Relaxed structures from a DFT study of the reaction N-H* + SiHCl3 → N-SiHCl2* + HCl (first ligand exchange) on β-Si3N4(0001) with 6.0 NH2 and 6.0 NH per nm²

They can include metastable forms and reference structures, such as a clean host or a free molecule. Learned potentials proposed many of the starting structures, and made any amorphous part.

A slab (Cl2H45N69Si46), relaxed in r2SCAN+rVV10 with the first 60 atoms held:
162
Lattice="13.1581 0 0 -6.5791 11.3953 0 0 0 25" pbc="T T F"
H 10.907 0.976 6
H 6.859 1.361 6
H 1.971 1.461 6
H 4.328 4.775 6
H 0.28 5.159 6
H 8.55 5.26 6
H -2.251 8.573 6
H 6.859 8.958 6
H 1.971 9.058 6
H 4.546 1.866 6.36
H -0.657 2.727 6.36
H 9.269 3.005 6.359
H -2.033 5.664 6.36
H 5.922 6.525 6.36
H 2.689 6.803 6.359
H 4.546 9.463 6.36
H -0.657 10.323 6.36
H -3.89 10.602 6.359
N 8.772 0 7.197
Si 10.487 0.212 7.197
Si 7.731 1.379 7.197
Si 1.52 2.207 7.197
N -0.203 2.392 7.197
N 4.609 2.426 7.197
N 8.752 2.779 7.197
N 2.193 3.798 7.197
Si 3.908 4.011 7.197
Si 1.152 5.177 7.197
Si 8.099 6.006 7.197
N -1.97 6.225 7.197
N 6.376 6.191 7.197
N 2.173 6.577 7.197
N -4.386 7.597 7.197
Si -2.672 7.809 7.197
Si 7.731 8.975 7.197
Si 1.52 9.804 7.197
N -0.203 9.989 7.197
N 4.609 10.023 7.197
N -4.406 10.375 7.197
N 4.386 0 8.649
N 10.985 1.02 8.649
N 1.97 1.372 8.649
N 6.783 1.406 8.649
Si 5.059 1.591 8.649
Si -1.152 2.42 8.649
Si 9.251 3.586 8.649
N -2.193 3.799 8.649
N 4.406 4.818 8.649
N 0.203 5.205 8.649
N 8.549 5.171 8.649
Si -1.52 5.389 8.649
Si 5.427 6.218 8.649
Si 2.672 7.384 8.649
N 4.386 7.597 8.649
N -2.173 8.617 8.649
N 1.97 8.969 8.649
N 6.782 9.003 8.649
Si 5.059 9.188 8.649
Si -1.152 10.017 8.649
Si -3.908 11.183 8.649
Si 10.493 0.201 10.104
Si 7.738 1.391 10.104
Si 1.505 2.208 10.102
N -0.22 2.391 10.095
N 4.619 2.414 10.094
N 8.761 2.792 10.095
N 2.193 3.799 10.129
Si 3.914 3.999 10.101
Si 1.159 5.188 10.102
Si 8.087 6.006 10.102
N -1.961 6.212 10.094
N 6.361 6.19 10.093
N 2.183 6.59 10.094
N -4.386 7.597 10.129
Si -2.665 7.797 10.102
Si 7.739 8.987 10.102
Si 1.504 9.803 10.1
N -0.22 9.989 10.093
N 4.616 10.01 10.096
N -4.4 10.39 10.094
N 2.192 11.393 10.136
N 4.382 0.003 11.643
N 10.988 1.002 11.559
N 1.95 1.378 11.556
N 6.796 1.421 11.559
Si 5.076 1.587 11.556
Si -1.164 2.409 11.557
Si 9.247 3.602 11.557
N -2.192 3.8 11.647
N 4.412 4.801 11.555
N 0.218 5.226 11.558
N 8.532 5.175 11.556
Si -1.504 5.388 11.557
Si 5.421 6.204 11.555
Si 2.675 7.397 11.551
N 4.391 7.597 11.648
N -2.169 8.601 11.555
N 1.946 8.967 11.559
N 6.797 9.016 11.557
Si 5.079 9.185 11.556
Si -1.171 10.009 11.551
Si -3.916 11.201 11.556
N -0.156 2.428 12.936
N 4.564 2.45 12.938
N 8.757 2.724 12.937
N 6.425 6.217 12.937
N -2.016 6.254 12.936
N 2.201 6.513 12.944
N -0.163 10.039 12.927
N 4.559 10.053 12.934
N -4.407 10.325 12.938
Si 10.478 0.233 13.029
Si 7.72 1.37 13.027
Si 1.537 2.21 13.021
Si 3.901 4.02 13.018
Si 1.144 5.158 13.021
Si 8.121 6.007 13.021
Si -2.68 7.827 13.022
Si 7.725 8.962 13.023
Si 1.524 9.823 13.004
N 8.771 0.001 13.203
N 2.196 3.799 13.179
N -4.385 7.598 13.182
H 4.151 1.818 13.623
H 9.507 2.686 13.626
H -0.498 3.1 13.623
H -2.421 5.622 13.626
H 3.003 6.379 13.566
H 6.084 6.895 13.618
H -3.654 10.287 13.625
H -0.508 10.708 13.614
H 4.254 9.422 13.668
H 1.883 7.889 14.195
N 10.923 1.138 14.428
N 6.72 1.305 14.431
N 2.098 1.382 14.429
N 4.332 4.938 14.417
N 0.148 5.105 14.429
N 8.682 5.178 14.427
N -2.236 8.728 14.426
N 1.957 8.893 14.405
N 6.727 8.887 14.429
H 11.904 1.352 14.537
H 1.781 0.434 14.575
H 6.057 2.053 14.571
H 8.37 4.23 14.577
H 5.309 5.148 14.562
H -0.506 5.864 14.558
H -1.254 8.918 14.569
H 6.094 9.649 14.623
H 10.535 0.783 15.291
H 7.204 1.071 15.286
H 2.047 1.922 15.281
H 3.881 4.651 15.274
H 0.658 4.928 15.284
H 8.656 5.717 15.281
H -2.675 8.42 15.282
H 7.198 8.587 15.271
Si 2.029 9.336 16.015
H 1.301 10.575 16.334
Cl 3.957 9.656 16.698
Cl 1.264 7.82 17.175

A slab (Cl2H45N69Si46), relaxed in r2SCAN+rVV10 with the first 60 atoms held:
162
Lattice="13.1581 0 0 -6.5791 11.3953 0 0 0 25" pbc="T T F"
H 10.907 0.976 6
H 6.859 1.361 6
H 1.971 1.461 6
H 4.328 4.775 6
H 0.28 5.159 6
H 8.55 5.26 6
H -2.251 8.573 6
H 6.859 8.958 6
H 1.971 9.058 6
H 4.546 1.866 6.36
H -0.657 2.727 6.36
H 9.268 3.005 6.359
H -2.033 5.664 6.36
H 5.922 6.525 6.36
H 2.69 6.803 6.359
H 4.546 9.463 6.36
H -0.657 10.323 6.36
H -3.89 10.602 6.359
N 8.772 0 7.197
Si 10.487 0.212 7.197
Si 7.731 1.378 7.197
Si 1.52 2.207 7.197
N -0.203 2.392 7.197
N 4.609 2.426 7.197
N 8.752 2.779 7.197
N 2.193 3.798 7.197
Si 3.908 4.011 7.197
Si 1.152 5.177 7.197
Si 8.099 6.006 7.197
N -1.97 6.225 7.197
N 6.376 6.19 7.197
N 2.173 6.577 7.197
N -4.386 7.597 7.197
Si -2.672 7.809 7.197
Si 7.731 8.975 7.197
Si 1.52 9.804 7.197
N -0.203 9.989 7.197
N 4.609 10.023 7.197
N -4.406 10.375 7.197
N 4.386 0 8.649
N 10.985 1.02 8.649
N 1.97 1.372 8.649
N 6.782 1.406 8.649
Si 5.059 1.591 8.649
Si -1.152 2.42 8.649
Si 9.251 3.586 8.649
N -2.193 3.798 8.649
N 4.406 4.818 8.649
N 0.203 5.205 8.649
N 8.549 5.171 8.649
Si -1.52 5.39 8.649
Si 5.427 6.218 8.649
Si 2.672 7.384 8.649
N 4.386 7.597 8.649
N -2.173 8.617 8.649
N 1.97 8.969 8.649
N 6.782 9.003 8.649
Si 5.059 9.188 8.649
Si -1.152 10.017 8.649
Si -3.908 11.183 8.649
Si 10.492 0.202 10.103
Si 7.737 1.391 10.104
Si 1.505 2.208 10.103
N -0.22 2.391 10.096
N 4.619 2.413 10.095
N 8.761 2.792 10.095
N 2.192 3.799 10.131
Si 3.914 3.998 10.102
Si 1.158 5.188 10.102
Si 8.086 6.007 10.102
N -1.962 6.212 10.095
N 6.361 6.191 10.094
N 2.182 6.59 10.094
N -4.386 7.597 10.13
Si -2.665 7.798 10.103
Si 7.739 8.987 10.102
Si 1.504 9.804 10.1
N -0.22 9.988 10.095
N 4.616 10.01 10.095
N -4.399 10.39 10.095
N 2.192 11.394 10.136
N 4.384 0.002 11.646
N 10.987 1.002 11.559
N 1.951 1.377 11.557
N 6.798 1.419 11.559
Si 5.078 1.587 11.557
Si -1.164 2.409 11.558
Si 9.246 3.602 11.556
N -2.193 3.799 11.649
N 4.41 4.802 11.555
N 0.216 5.224 11.558
N 8.532 5.176 11.556
Si -1.506 5.387 11.557
Si 5.419 6.205 11.556
Si 2.674 7.397 11.551
N 4.39 7.598 11.65
N -2.169 8.6 11.557
N 1.948 8.969 11.557
N 6.796 9.017 11.556
Si 5.079 9.185 11.554
Si -1.169 10.007 11.554
Si -3.914 11.2 11.557
N -0.155 2.424 12.937
N 4.565 2.454 12.936
N 8.753 2.725 12.936
N 6.425 6.218 12.937
N -2.017 6.254 12.938
N 2.196 6.512 12.941
N -0.161 10.028 12.933
N 4.56 10.056 12.933
N -4.407 10.324 12.938
Si 10.476 0.235 13.028
Si 7.717 1.37 13.032
Si 1.539 2.209 13.022
Si 3.9 4.022 13.019
Si 1.142 5.156 13.02
Si 8.12 6.007 13.022
Si -2.68 7.828 13.025
Si 7.724 8.961 13.021
Si 1.527 9.822 13.004
N 8.769 0 13.207
N 2.195 3.799 13.18
N -4.386 7.598 13.184
H 4.161 1.821 13.626
H 9.5 2.696 13.628
H -0.498 3.094 13.625
H -2.426 5.622 13.625
H 2.994 6.388 13.571
H 6.079 6.888 13.623
H 4.227 9.415 13.646
H -3.652 10.282 13.622
H -0.509 10.692 13.624
H 1.847 7.884 14.185
N 10.92 1.137 14.427
N 6.718 1.307 14.428
N 2.102 1.381 14.428
N 4.33 4.939 14.416
N 0.148 5.105 14.429
N 8.679 5.177 14.428
N -2.245 8.73 14.43
N 1.988 8.883 14.39
N 6.722 8.897 14.43
H 1.794 0.431 14.573
H 11.896 1.351 14.569
H 6.052 2.046 14.593
H 8.357 4.232 14.579
H 5.304 5.149 14.575
H -0.518 5.855 14.552
H -1.272 8.938 14.596
H 6.107 9.681 14.599
H 10.466 0.86 15.285
H 7.132 0.962 15.281
H 2.059 1.919 15.282
H 3.855 4.689 15.271
H 0.653 4.928 15.287
H 8.65 5.718 15.28
H -2.704 8.441 15.282
H 7.212 8.636 15.275
Si 2.179 9.289 15.999
H 3.222 10.297 16.253
Cl 0.469 10.059 16.877
Cl 2.673 7.589 17.041

A slab (Cl2H45N69Si46), relaxed in r2SCAN+rVV10 with the first 60 atoms held:
162
Lattice="13.1581 0 0 -6.5791 11.3953 0 0 0 25" pbc="T T F"
H 10.907 0.976 6
H 6.859 1.361 6
H 1.971 1.461 6
H 4.328 4.775 6
H 0.28 5.159 6
H 8.55 5.26 6
H -2.251 8.573 6
H 6.859 8.958 6
H 1.971 9.058 6
H 4.546 1.866 6.36
H -0.657 2.727 6.36
H 9.269 3.005 6.359
H -2.033 5.664 6.36
H 5.922 6.525 6.36
H 2.689 6.803 6.359
H 4.546 9.463 6.36
H -0.657 10.323 6.36
H -3.89 10.602 6.359
N 8.772 0 7.197
Si 10.487 0.212 7.197
Si 7.731 1.379 7.197
Si 1.52 2.207 7.197
N -0.203 2.392 7.197
N 4.609 2.426 7.197
N 8.752 2.779 7.197
N 2.193 3.798 7.197
Si 3.908 4.011 7.197
Si 1.152 5.177 7.197
Si 8.099 6.006 7.197
N -1.97 6.225 7.197
N 6.376 6.191 7.197
N 2.173 6.577 7.197
N -4.386 7.597 7.197
Si -2.672 7.809 7.197
Si 7.731 8.975 7.197
Si 1.52 9.804 7.197
N -0.203 9.989 7.197
N 4.609 10.023 7.197
N -4.406 10.375 7.197
N 4.386 0 8.649
N 10.985 1.02 8.649
N 1.97 1.372 8.649
N 6.783 1.406 8.649
Si 5.059 1.591 8.649
Si -1.152 2.42 8.649
Si 9.251 3.586 8.649
N -2.193 3.799 8.649
N 4.406 4.818 8.649
N 0.203 5.205 8.649
N 8.549 5.171 8.649
Si -1.52 5.389 8.649
Si 5.427 6.218 8.649
Si 2.672 7.384 8.649
N 4.386 7.597 8.649
N -2.173 8.617 8.649
N 1.97 8.969 8.649
N 6.782 9.003 8.649
Si 5.059 9.188 8.649
Si -1.152 10.017 8.649
Si -3.908 11.183 8.649
Si 10.493 0.201 10.104
Si 7.738 1.391 10.103
Si 1.505 2.208 10.102
N -0.22 2.391 10.095
N 4.619 2.414 10.094
N 8.761 2.791 10.094
N 2.193 3.799 10.13
Si 3.914 3.999 10.101
Si 1.158 5.188 10.102
Si 8.086 6.006 10.102
N -1.961 6.212 10.094
N 6.361 6.19 10.093
N 2.182 6.59 10.094
N -4.385 7.597 10.129
Si -2.665 7.797 10.102
Si 7.739 8.987 10.102
Si 1.504 9.803 10.101
N -0.219 9.989 10.093
N 4.616 10.009 10.096
N -4.4 10.39 10.094
N 2.192 11.393 10.136
N 4.382 0.004 11.642
N 10.987 1.002 11.559
N 1.95 1.378 11.557
N 6.796 1.422 11.558
Si 5.076 1.588 11.556
Si -1.164 2.408 11.558
Si 9.248 3.602 11.556
N -2.192 3.799 11.647
N 4.411 4.801 11.556
N 0.218 5.225 11.558
N 8.532 5.175 11.555
Si -1.504 5.387 11.557
Si 5.421 6.204 11.556
Si 2.674 7.398 11.552
N 4.39 7.597 11.649
N -2.169 8.601 11.555
N 1.947 8.968 11.559
N 6.797 9.016 11.556
Si 5.08 9.184 11.555
Si -1.171 10.009 11.551
Si -3.916 11.201 11.556
N -0.157 2.425 12.937
N 4.563 2.45 12.939
N 8.757 2.724 12.937
N 6.426 6.217 12.937
N -2.016 6.253 12.936
N 2.198 6.515 12.945
N -0.163 10.038 12.927
N 4.56 10.053 12.933
N -4.406 10.325 12.938
Si 10.478 0.232 13.028
Si 7.72 1.37 13.027
Si 1.536 2.21 13.022
Si 3.9 4.021 13.018
Si 1.143 5.158 13.022
Si 8.121 6.007 13.021
Si -2.679 7.826 13.022
Si 7.726 8.961 13.022
Si 1.524 9.824 13.004
N 8.771 0.001 13.2
N 2.195 3.799 13.18
N -4.384 7.598 13.181
H 4.149 1.818 13.622
H 9.508 2.687 13.626
H -0.5 3.095 13.625
H -2.42 5.622 13.626
H 2.999 6.384 13.57
H 6.085 6.895 13.618
H -3.654 10.289 13.625
H -0.511 10.703 13.617
H 4.258 9.421 13.668
H 1.87 7.897 14.213
N 10.921 1.132 14.431
N 6.719 1.305 14.429
N 2.098 1.381 14.429
N 4.333 4.938 14.417
N 0.147 5.104 14.429
N 8.681 5.177 14.427
N -2.234 8.726 14.428
N 1.954 8.902 14.411
N 6.729 8.887 14.428
H 1.783 0.433 14.572
H 11.902 1.336 14.556
H 6.053 2.051 14.568
H 8.367 4.23 14.575
H 5.309 5.149 14.56
H -0.509 5.861 14.559
H -1.251 8.904 14.576
H 6.094 9.647 14.621
H 10.51 0.795 15.291
H 7.2 1.068 15.285
H 2.046 1.92 15.282
H 3.884 4.652 15.276
H 0.652 4.918 15.285
H 8.651 5.716 15.281
H -2.676 8.414 15.282
H 7.199 8.588 15.271
Si 2.065 9.366 16.013
H 1.469 10.68 16.298
Cl 4.014 9.497 16.695
Cl 1.142 7.97 17.21
